Relaxed structures: F-43m VFeSb(110) on Ima2 Sr2In2O5(100)

3 cells of VFeSb(110) on 2 of Sr2In2O5(100), with [001] along [001]; the film is strained by +1.4% and −0.4% in the plane and −0.1% along its normal. The learned potential PET-MAD placed the film on the substrate, for up to three pairs of terminations. DFT then relaxed up to 6 Å on each side of the interface, with the rest of the substrate held and the rest of the film rigid, and the same atoms of each slab alone.

The interface (33 Fe, 24 In, 60 O, 33 Sb, 24 Sr and 33 V atoms), relaxed in r2SCAN+rVV10:
207
Lattice="5.8194 0 0 0 12.1175 0 0 0 60.48" pbc="T T F"
O 2.901 3.75 7.108
O 2.901 9.808 7.108
In 2.843 5.621 7.443
In 2.843 11.68 7.443
O 2.644 0.558 9.126
O 2.644 6.617 9.126
O 5.486 2.569 9.319
O 5.486 8.628 9.319
Sr 3.045 2.961 9.502
Sr 3.045 9.02 9.502
Sr 0.003 0.275 9.798
Sr 0.003 6.334 9.798
O 1.442 4.578 11.129
O 4.338 4.659 11.141
O 1.442 10.637 11.129
O 4.338 10.718 11.141
In 5.775 3.071 11.33
In 5.775 9.13 11.33
In 2.863 0.038 11.474
In 2.863 6.096 11.474
O 1.397 1.531 11.678
O 1.397 7.59 11.678
O 4.327 1.492 11.759
O 4.327 7.551 11.759
Sr 2.935 3.174 13.095
Sr 0.026 5.915 13.095
Sr 2.935 9.232 13.095
Sr 0.026 11.973 13.095
O 5.522 3.508 13.589
O 2.612 5.58 13.589
O 5.522 9.567 13.589
O 2.612 11.639 13.589
In 3.099 0.377 15.36
O 5.189 0.711 15.36
O 2.279 2.318 15.36
In 0.189 2.652 15.36
In 3.099 6.436 15.36
O 5.189 6.77 15.36
O 2.279 8.377 15.36
In 0.189 8.711 15.36
O 5.522 3.508 17.131
O 2.612 5.58 17.131
O 5.522 9.567 17.131
O 2.612 11.639 17.131
Sr 2.935 3.174 17.625
Sr 0.026 5.915 17.625
Sr 2.935 9.232 17.625
Sr 0.026 11.973 17.625
O 4.338 1.479 19.056
O 1.429 1.55 19.056
O 4.338 7.538 19.056
O 1.429 7.609 19.056
In 2.86 0 19.323
In 5.77 3.029 19.323
In 2.86 6.059 19.323
In 5.77 9.088 19.323
O 1.429 4.509 19.59
O 4.338 4.579 19.59
O 1.429 10.568 19.59
O 4.338 10.638 19.59
Sr 0.026 0.144 21.021
Sr 2.935 2.885 21.021
Sr 0.026 6.203 21.021
Sr 2.935 8.944 21.021
O 2.612 0.479 21.515
O 5.522 2.551 21.515
O 2.612 6.537 21.515
O 5.522 8.61 21.515
In 0.189 3.407 23.287
O 2.279 3.741 23.287
O 5.189 5.347 23.287
In 3.099 5.682 23.287
In 0.189 9.465 23.287
O 2.279 9.8 23.287
O 5.189 11.406 23.287
In 3.099 11.74 23.287
O 2.612 0.479 25.058
O 5.522 2.551 25.058
O 2.612 6.537 25.058
O 5.522 8.61 25.058
Sr 0.078 0.117 25.527
Sr 5.814 6.229 25.535
Sr 2.767 8.956 25.526
Sr 2.985 2.865 25.571
O 4.26 10.632 26.493
O 1.401 4.565 26.903
O 4.34 4.606 27.136
O 1.37 10.559 27.058
In 0.046 3.002 27.21
In 2.806 6.09 27.226
In 2.976 12.039 27.215
In 5.499 9.182 27.257
O 4.534 1.355 27.485
O 1.705 1.622 27.502
O 1.052 7.486 27.544
O 3.938 7.79 27.668
Sr 0.073 5.597 28.947
Sr 2.18 9.128 28.947
Sr 0.4 0.447 29.12
Sr 3.207 3.026 29.118
O 5.749 3.166 29.366
O 2.564 5.579 29.408
O 5.564 9.963 29.388
O 2.868 11.599 29.456
In 4.198 10.676 30.741
In 3.256 6.251 31.131
O 2.729 8.471 31.361
O 3.638 2.995 31.853
Sb 0.805 0.276 32.811
Sb 0.676 4.354 32.81
Fe 4.94 2.189 32.911
V 3.571 8.496 32.916
V 3.546 4.287 33.041
Fe 4.936 6.326 33.018
Sb 0.499 8.373 32.969
V 3.684 0.279 33.101
Fe 4.957 10.44 33.118
V 0.699 2.291 34.885
Fe 2.091 4.286 34.913
V 0.583 6.325 34.915
Fe 2.036 8.389 34.886
V 0.614 10.428 34.944
Fe 2.143 0.333 34.964
Sb 3.607 2.317 35.035
Sb 3.481 6.378 34.998
Sb 3.496 10.375 35.066
Sb 0.661 0.3 36.982
V 3.577 0.298 37.028
Fe 5.029 2.319 37.021
Sb 0.66 4.336 36.97
V 3.571 4.345 37.008
Fe 4.989 6.351 36.988
Sb 0.653 8.367 36.972
V 3.559 8.364 37.019
Fe 5.014 10.391 37.021
Fe 2.102 0.296 39.017
V 0.65 2.316 39.018
Sb 3.561 2.314 39.017
Fe 2.102 4.335 39.017
V 0.65 6.355 39.018
Sb 3.561 6.354 39.017
Fe 2.102 8.374 39.017
V 0.65 10.394 39.018
Sb 3.561 10.393 39.017
Sb 0.651 0.295 41.043
V 3.559 0.296 41.044
Fe 5.012 2.315 41.043
Sb 0.651 4.334 41.043
V 3.559 4.335 41.044
Fe 5.012 6.354 41.043
Sb 0.651 8.373 41.043
V 3.559 8.374 41.044
Fe 5.012 10.393 41.043
Fe 2.102 0.296 43.069
V 0.65 2.316 43.07
Sb 3.561 2.314 43.069
Fe 2.102 4.335 43.069
V 0.65 6.355 43.07
Sb 3.561 6.354 43.069
Fe 2.102 8.374 43.069
V 0.65 10.394 43.07
Sb 3.561 10.393 43.069
Sb 0.651 0.295 45.095
V 3.559 0.296 45.096
Fe 5.012 2.315 45.095
Sb 0.651 4.334 45.095
V 3.559 4.335 45.096
Fe 5.012 6.354 45.095
Sb 0.651 8.373 45.095
V 3.559 8.374 45.096
Fe 5.012 10.393 45.095
Fe 2.102 0.296 47.121
V 0.65 2.316 47.121
Sb 3.561 2.314 47.12
Fe 2.102 4.335 47.121
V 0.65 6.355 47.121
Sb 3.561 6.354 47.12
Fe 2.102 8.374 47.121
V 0.65 10.394 47.121
Sb 3.561 10.393 47.12
V 3.604 0.297 49.095
Fe 5.049 2.312 49.075
V 3.604 4.336 49.095
Fe 5.049 6.351 49.075
V 3.604 8.375 49.095
Fe 5.049 10.39 49.075
Sb 0.697 0.293 49.194
Sb 0.697 4.332 49.194
Sb 0.697 8.371 49.194
Sb 3.59 2.316 51.073
Sb 3.59 6.355 51.073
Sb 3.59 10.394 51.073
Fe 2.189 0.296 51.21
Fe 2.189 4.335 51.21
Fe 2.189 8.374 51.21
V 0.672 2.315 51.288
V 0.672 6.354 51.288
V 0.672 10.393 51.288
V 3.722 0.299 52.985
Fe 5.113 2.313 52.977
V 3.722 4.338 52.985
Fe 5.113 6.352 52.977
V 3.722 8.377 52.985
Fe 5.113 10.391 52.977
Sb 0.844 0.292 53.403
Sb 0.844 4.332 53.403
Sb 0.844 8.371 53.403

The strained slab of F-43m VFeSb(110) alone (33 Fe, 33 Sb and 33 V atoms), relaxed in r2SCAN+rVV10:
99
Lattice="5.8194 0 0 0 12.1175 0 0 0 34.56" pbc="T T F"
Sb 0.716 0.281 6.923
Sb 0.715 4.32 6.924
Sb 0.717 8.359 6.923
V 3.524 0.283 7.368
Fe 4.969 2.3 7.364
V 3.522 4.32 7.367
Fe 4.97 6.34 7.364
V 3.525 8.358 7.368
Fe 4.973 10.379 7.365
Fe 2.046 0.282 9.111
V 0.479 2.3 9.076
Fe 2.046 4.32 9.111
V 0.479 6.341 9.076
Fe 2.046 8.359 9.111
V 0.478 10.379 9.076
Sb 3.422 2.301 9.276
Sb 3.422 6.339 9.275
Sb 3.421 10.379 9.274
Sb 0.566 0.281 11.166
V 3.474 0.281 11.246
Fe 4.907 2.301 11.245
Sb 0.566 4.321 11.165
V 3.475 4.32 11.246
Fe 4.907 6.34 11.244
Sb 0.566 8.36 11.166
V 3.474 8.359 11.246
Fe 4.906 10.379 11.244
Fe 1.989 0.281 13.231
V 0.536 2.301 13.231
Sb 3.447 2.3 13.23
Fe 1.989 4.32 13.231
V 0.536 6.34 13.231
Sb 3.447 6.339 13.23
Fe 1.989 8.36 13.231
V 0.536 10.38 13.231
Sb 3.447 10.378 13.23
Sb 0.537 0.28 15.256
V 3.446 0.282 15.257
Fe 4.899 2.301 15.257
Sb 0.537 4.32 15.256
V 3.446 4.321 15.257
Fe 4.899 6.34 15.257
Sb 0.537 8.359 15.256
V 3.446 8.36 15.257
Fe 4.899 10.379 15.257
Fe 1.989 0.281 17.283
V 0.536 2.301 17.283
Sb 3.447 2.3 17.282
Fe 1.989 4.32 17.283
V 0.536 6.34 17.283
Sb 3.447 6.339 17.282
Fe 1.989 8.36 17.283
V 0.536 10.38 17.283
Sb 3.447 10.378 17.282
Sb 0.537 0.28 19.308
V 3.446 0.282 19.309
Fe 4.899 2.301 19.309
Sb 0.537 4.32 19.308
V 3.446 4.321 19.309
Fe 4.899 6.34 19.309
Sb 0.537 8.359 19.308
V 3.446 8.36 19.309
Fe 4.899 10.379 19.309
Fe 1.989 0.281 21.335
V 0.536 2.301 21.335
Sb 3.447 2.3 21.334
Fe 1.989 4.32 21.335
V 0.536 6.34 21.335
Sb 3.447 6.339 21.334
Fe 1.989 8.36 21.335
V 0.536 10.38 21.335
Sb 3.447 10.378 21.334
V 3.491 0.283 23.308
Fe 4.936 2.298 23.288
V 3.491 4.322 23.308
Fe 4.936 6.337 23.288
V 3.491 8.361 23.308
Fe 4.936 10.376 23.288
Sb 0.584 0.279 23.408
Sb 0.584 4.318 23.408
Sb 0.584 8.357 23.408
Sb 3.476 2.301 25.287
Sb 3.476 6.341 25.287
Sb 3.476 10.38 25.287
Fe 2.076 0.281 25.423
Fe 2.076 4.321 25.423
Fe 2.076 8.36 25.423
V 0.559 2.301 25.502
V 0.559 6.34 25.502
V 0.559 10.379 25.502
V 3.609 0.284 27.198
Fe 4.999 2.298 27.19
V 3.609 4.324 27.198
Fe 4.999 6.338 27.19
V 3.609 8.363 27.198
Fe 4.999 10.377 27.19
Sb 0.73 0.278 27.616
Sb 0.73 4.317 27.616
Sb 0.73 8.357 27.616
